Relaxed crystal structures

Bi2ThO4Te (P4/mmm), relaxed in HSE06:
{"group": "P4/mmm", "cell": {"a": 3.963, "c": 9.196}, "sites": [["Th", "1a", 0, 0, 0], ["Bi", "2h", 0.5, 0.5, 0.2846], ["O", "4i", 0, 0.5, 0.1504], ["Te", "1b", 0, 0, 0.5]]}

Bi2TeO6 (Aea2), relaxed in HSE06:
{"group": "Aea2", "cell": {"a": 5.352, "b": 16.871, "c": 5.395}, "sites": [["Te", "4a", 0, 0, 0], ["Bi", "8b", 0.5151, 0.1737, 0.9383], ["O", "8b", 0.9171, 0.1072, 0.0096], ["O", "8b", 0.2423, 0.253, 0.2065], ["O", "8b", 0.2502, 0.0275, 0.2528]]}

Bi2O2Te (P-3m1), relaxed in HSE06:
{"group": "P-3m1", "cell": {"a": 4.055, "c": 7.325}, "sites": [["Bi", "2d", "1/3", "2/3", 0.3003], ["O", "2d", "1/3", "2/3", 0.6117], ["Te", "1a", 0, 0, 0]]}

BiCuOTe (P4/nmm), relaxed in HSE06:
{"group": "P4/nmm", "origin": 2, "cell": {"a": 4.024, "c": 9.615}, "sites": [["Bi", "2c", 0.25, 0.25, 0.1251], ["Cu", "2b", 0.75, 0.25, 0.5], ["Te", "2c", 0.25, 0.25, 0.6815], ["O", "2a", 0.75, 0.25, 0]]}

LiBiOTe (P4/nmm), relaxed in HSE06:
{"group": "P4/nmm", "origin": 2, "cell": {"a": 4.076, "c": 9.662}, "sites": [["Bi", "2c", 0.25, 0.25, 0.1221], ["Li", "2b", 0.75, 0.25, 0.5], ["Te", "2c", 0.25, 0.25, 0.6867], ["O", "2a", 0.75, 0.25, 0]]}

Bi4Cu2O4Te3 (I4/mmm), relaxed in HSE06:
{"group": "I4/mmm", "cell": {"a": 3.998, "c": 32.026}, "sites": [["Bi", "4e", 0, 0, 0.4388], ["Bi", "4e", 0, 0, 0.1368], ["Cu", "4d", 0, 0.5, 0.25], ["O", "8g", 0, 0.5, 0.099], ["Te", "2a", 0, 0, 0], ["Te", "4e", 0, 0, 0.3049]]}

KBiOTe (P4/nmm), relaxed in HSE06:
{"group": "P4/nmm", "origin": 2, "cell": {"a": 4.142, "c": 11.702}, "sites": [["Bi", "2c", 0.25, 0.25, 0.0978], ["K", "2c", 0.25, 0.25, 0.4008], ["Te", "2c", 0.25, 0.25, 0.737], ["O", "2a", 0.75, 0.25, 0]]}
